Relaxed structures from a DFT study of interstitial Cl in amorphous In-Zn oxide (In:Zn = 2:1)

They can include metastable forms and reference structures, such as a clean host or a free molecule. Learned potentials proposed many of the starting structures, and made any amorphous part.

A periodic cell (ClIn48O96Zn24, charge -1), relaxed in r2SCAN:
169
Lattice="12.9793 0 0 0 12.9793 0 0 0 12.9793" pbc="T T T"
O 1.486 10.132 0.012
O 10.609 5.194 0.061
In 7.464 1.62 0.306
Zn 10.34 3.312 0.486
O 2.248 6.923 0.517
In 4.335 7.582 0.48
In 12.543 10.969 0.546
O 4.811 5.574 0.575
In 10.321 8.641 0.577
O 0.443 1.655 0.662
O 10.885 12.488 0.708
Zn 7.162 9.905 0.823
O 8.986 10.449 0.802
In 2.728 4.851 0.912
Zn 7.683 6.759 0.859
O 12.116 7.199 0.897
O 5.37 1.404 0.952
O 6.333 8.168 1.048
O 8.54 3.141 1.136
O 3.982 9.584 1.103
Zn 1.996 0.467 1.346
In 5.632 12.33 1.735
O 7.699 0.135 1.788
Zn 0.841 7.26 1.858
O 9.284 7.352 1.947
O 11.465 9.777 1.93
In 0.395 3.218 2.007
O 0.781 11.929 1.961
In 2.3 10.419 2.058
O 3.505 12.26 2.114
O 11.32 3.761 2.228
In 10.855 5.885 2.189
In 9.581 12.042 2.307
O 1.054 5.25 2.527
O 2.272 1.985 2.589
O 3.837 4.119 2.621
O 7.172 5.794 2.601
Zn 8.132 4.068 2.739
O 6.452 10.574 2.666
In 4.399 2.144 2.835
In 5.183 5.587 2.891
O 3.936 7.277 2.921
In 5.091 9.043 2.902
O 1.154 8.808 3.04
O 9.611 1.177 3.515
Zn 12.823 12.69 3.497
O 5.455 0.459 3.63
O 12.765 1.776 3.582
O 11.88 6.969 3.743
In 11.998 9.125 3.759
O 11.197 11.762 3.836
In 7.51 0.986 3.896
O 9.474 5.206 3.892
In 8.314 7.124 3.93
In 10.94 2.641 4.04
O 7.03 3.053 3.985
O 3.528 10.148 3.979
O 8.427 11.879 4.109
Zn 3.437 12.343 4.063
Zn 2.606 8.164 4.283
O 6.438 8.216 4.34
In 0.412 5.724 4.484
In 7.425 10.159 4.549
O 1.434 12.692 4.638
In 1.607 1.903 4.669
O 9.162 8.969 4.657
O 3.74 2.258 4.914
O 5.28 5.117 4.989
O 11.86 4.253 5.153
O 1.531 4.122 5.306
In 9.99 12.64 5.312
Zn 7.139 4.29 5.472
O 1.388 7.213 5.66
In 3.548 4.212 5.775
O 11.987 9.457 5.767
In 10.141 5.272 5.94
O 7.62 6.241 5.854
O 3.892 8.229 5.864
O 10.767 1.54 5.97
In 5.557 6.971 5.986
O 3.628 12.404 6.005
O 7.994 0.728 6.05
In 3.997 10.325 6.127
O 6.189 10.712 6.145
Zn 4.252 1.27 6.484
In 10.057 9.321 6.59
O 0.993 1.611 6.692
Zn 0.06 3.868 6.706
Zn 0.475 8.735 6.736
In 1.471 12.316 6.744
O 8.638 3.955 6.789
O 10.097 7.196 6.768
Zn 6.732 12.523 6.924
O 1.873 10.175 6.988
O 9.781 11.398 6.993
Zn 2.762 7.171 7.106
Zn 12.142 1.243 7.316
In 9.147 2.023 7.288
O 3.947 5.658 7.296
O 3.515 2.94 7.458
Zn 8.083 7.157 7.557
O 11.284 4.934 7.7
O 5.423 0.695 7.85
O 12.61 12.427 7.8
O 6.015 7.648 7.894
O 8.394 9.087 7.942
In 6.421 9.758 8.199
O 4.385 10.469 8.254
O 0.035 7.771 8.402
O 0.558 3.664 8.479
O 6.447 3.65 8.561
In 11.083 6.808 8.614
O 2.383 12.924 8.631
O 10.891 1.979 8.664
In 2.003 2.091 8.691
O 7.021 11.683 8.705
Zn 8.131 4.54 8.788
In 4.416 4.246 8.89
O 2.922 7.926 8.931
In 9.092 11.83 8.899
O 8.297 1.096 8.988
In 2.456 9.987 9.07
In 4.321 12.403 9.205
O 8.776 6.39 9.288
O 10.577 8.75 9.327
In 11.667 3.76 9.432
In 6.306 1.799 9.489
Zn 1.303 6.92 9.552
In 4.907 7.578 9.82
In 12.795 12.606 9.845
O 0.663 10.571 9.909
O 3.962 2.367 9.977
O 9.366 3.77 10.141
In 8.58 8.615 10.207
O 6.456 8.929 10.239
O 10.619 12.551 10.229
O 0.611 1.652 10.266
O 5.171 5.6 10.296
Cl 2.197 5.072 10.376
O 11.543 5.629 10.441
In 12.248 9.165 10.401
In 9.665 1.62 10.528
O 5.559 0.195 10.713
O 8.538 10.729 10.69
O 3.397 11.074 10.722
O 0.465 7.626 11.224
Zn 6.969 11.899 11.185
In 9.399 5.6 11.344
O 6.384 2.672 11.631
O 3.875 8.377 11.56
O 8.4 0.379 11.838
Zn 1.95 11.786 11.824
O 9.351 7.707 11.923
O 0.041 12.367 11.916
In 4.435 1.605 11.995
O 10.992 2.288 11.971
In 1.477 2.429 11.977
In 5.839 4.647 11.995
O 11.29 9.968 12.094
Zn 4.509 10.221 12.109
In 9.805 11.609 12.086
Zn 1.93 8.426 12.2
In 12.556 5.893 12.292
O 2.675 0.538 12.414
O 7.594 5.576 12.361
O 3.299 3.29 12.623
Zn 11.96 0.848 12.756
O 6.026 11.213 12.803
O 0.745 4.284 12.972

A periodic cell (ClIn48O96Zn24, charge -1), relaxed in HSE06:
169
Lattice="12.9793 0 0 0 12.9793 0 0 0 12.9793" pbc="T T T"
O 10.595 5.188 0.046
O 1.485 10.131 0
In 7.451 1.641 0.329
Zn 10.322 3.311 0.493
O 2.277 6.903 0.504
In 4.356 7.571 0.471
In 12.546 10.965 0.55
O 4.824 5.578 0.57
In 10.316 8.649 0.599
O 0.449 1.675 0.659
O 10.886 12.475 0.718
Zn 7.664 6.76 0.848
Zn 7.163 9.927 0.84
O 8.996 10.457 0.829
O 5.371 1.398 0.947
In 2.756 4.841 0.886
O 12.116 7.167 0.877
O 8.519 3.162 1.143
O 6.332 8.184 1.055
O 3.974 9.556 1.101
Zn 2.015 0.459 1.355
O 7.72 0.163 1.81
Zn 0.85 7.223 1.823
In 5.652 12.355 1.764
O 9.284 7.344 1.939
O 11.497 9.757 1.935
O 0.8 11.918 1.941
In 0.394 3.224 1.999
In 2.306 10.403 2.029
O 3.532 12.23 2.12
O 11.324 3.771 2.235
In 10.846 5.883 2.182
In 9.582 12.075 2.325
O 1.098 5.21 2.527
O 2.293 1.968 2.596
O 3.88 4.094 2.562
O 7.151 5.804 2.599
O 6.436 10.586 2.679
In 4.403 2.135 2.848
Zn 8.133 4.087 2.757
In 5.172 5.582 2.906
O 3.951 7.27 2.922
In 5.095 9.037 2.889
O 1.177 8.786 3
Zn 12.828 12.69 3.472
O 5.505 0.512 3.622
O 9.625 1.228 3.562
O 12.799 1.81 3.587
O 11.93 6.953 3.692
In 12.076 9.074 3.726
O 11.179 11.831 3.822
In 7.54 1.015 3.917
O 9.466 5.269 3.898
In 8.286 7.135 3.913
O 7.088 3.076 4.041
O 3.523 10.109 3.971
Zn 3.365 12.274 4.047
In 10.983 2.648 4.077
O 8.445 11.9 4.131
Zn 2.627 8.169 4.277
O 6.43 8.225 4.333
In 0.442 5.728 4.457
In 7.415 10.187 4.533
O 1.424 12.633 4.602
In 1.637 1.865 4.657
O 9.109 8.968 4.652
O 3.748 2.297 4.918
O 5.25 5.131 5.002
O 11.829 4.318 5.119
In 10.021 12.68 5.335
O 1.507 4.163 5.384
Zn 7.157 4.313 5.505
O 1.392 7.229 5.644
O 11.971 9.44 5.716
In 3.537 4.209 5.817
In 10.132 5.311 5.938
O 7.618 6.248 5.86
O 3.912 8.237 5.872
O 10.835 1.566 6.021
In 5.564 6.98 5.975
O 3.642 12.371 5.961
O 8.03 0.735 6.064
In 4.019 10.321 6.127
O 6.201 10.704 6.141
Zn 4.201 1.242 6.477
In 10.036 9.342 6.526
O 1.224 1.457 6.639
Zn 0.019 4.033 6.715
Zn 0.457 8.75 6.726
In 1.468 12.292 6.729
O 8.687 3.969 6.837
O 10.098 7.221 6.775
Zn 6.745 12.531 6.92
O 1.873 10.173 6.983
O 9.807 11.404 6.999
Zn 2.779 7.195 7.103
In 9.156 2.007 7.306
O 3.925 5.657 7.311
Zn 12.261 1.42 7.409
O 3.491 2.943 7.493
Zn 8.089 7.181 7.566
O 11.392 5.026 7.671
O 5.418 0.694 7.828
O 12.641 12.544 7.836
O 6.02 7.642 7.883
O 8.428 9.105 7.95
In 6.447 9.743 8.185
O 0.198 3.118 8.322
O 4.408 10.432 8.25
O 0.017 7.815 8.4
O 6.412 3.702 8.608
In 11.08 6.867 8.623
O 2.471 12.812 8.608
In 2.041 1.956 8.669
O 10.759 1.957 8.732
O 7.031 11.666 8.68
Zn 8.116 4.55 8.805
In 4.376 4.25 8.907
O 2.916 7.96 8.94
In 9.087 11.812 8.902
O 8.23 1.117 9.01
In 2.454 10.043 9.056
In 4.398 12.352 9.196
O 8.787 6.4 9.286
In 11.49 3.788 9.392
O 10.579 8.744 9.418
In 6.255 1.822 9.472
Zn 1.31 6.987 9.554
In 4.904 7.592 9.814
O 0.647 10.568 9.898
In 12.754 12.591 9.865
O 4.012 2.353 9.973
Cl 1.902 4.88 10.007
O 9.346 3.801 10.173
In 8.584 8.634 10.235
O 6.475 8.9 10.209
O 10.589 12.527 10.245
O 0.783 1.528 10.304
O 4.977 5.615 10.355
O 11.523 5.631 10.425
In 12.263 9.169 10.444
In 9.606 1.605 10.55
O 5.568 0.196 10.708
O 8.522 10.743 10.713
O 3.406 11.067 10.725
O 0.478 7.61 11.232
Zn 6.98 11.94 11.247
In 9.377 5.633 11.356
O 6.376 2.686 11.65
O 3.9 8.373 11.567
Zn 1.954 11.815 11.809
O 8.393 0.381 11.886
O 0.029 12.354 11.923
In 4.447 1.603 11.991
O 10.944 2.252 11.985
In 1.502 2.423 11.987
In 5.812 4.651 11.975
O 9.322 7.723 11.956
O 11.29 9.962 12.119
Zn 4.496 10.231 12.136
In 9.805 11.602 12.104
Zn 1.954 8.422 12.207
O 7.55 5.612 12.313
In 12.534 5.866 12.274
O 2.706 0.54 12.451
O 3.311 3.321 12.556
Zn 11.961 0.845 12.769
O 6.019 11.227 12.835
O 0.769 4.298 12.942
